Relaxed surfaces of Bi2SSe2 (R-3m)

Miller indices refer to the conventional cell with roughly a = 4.1 Å, c = 29.6 Å. A slab's termination, or an adsorbate's site, needn't be the most stable one. Unless it was free, the lattice is the bulk crystal's, which may come from another functional.

A (0001) slab (4 Bi, 2 S and 4 Se atoms), relaxed in r2SCAN:
10
Lattice="4.115 0 0 -2.0575 3.5637 0 0 0 31.2331" pbc="T T F"
Se 0 0 7.248
Bi 2.058 1.188 8.816
S 0 2.376 10.648
Bi 0 0 12.478
Se 2.058 1.188 14.051
Se 0 2.376 17.182
Bi 0 0 18.756
S 2.058 1.188 20.585
Bi 0 2.376 22.417
Se 0 0 23.986
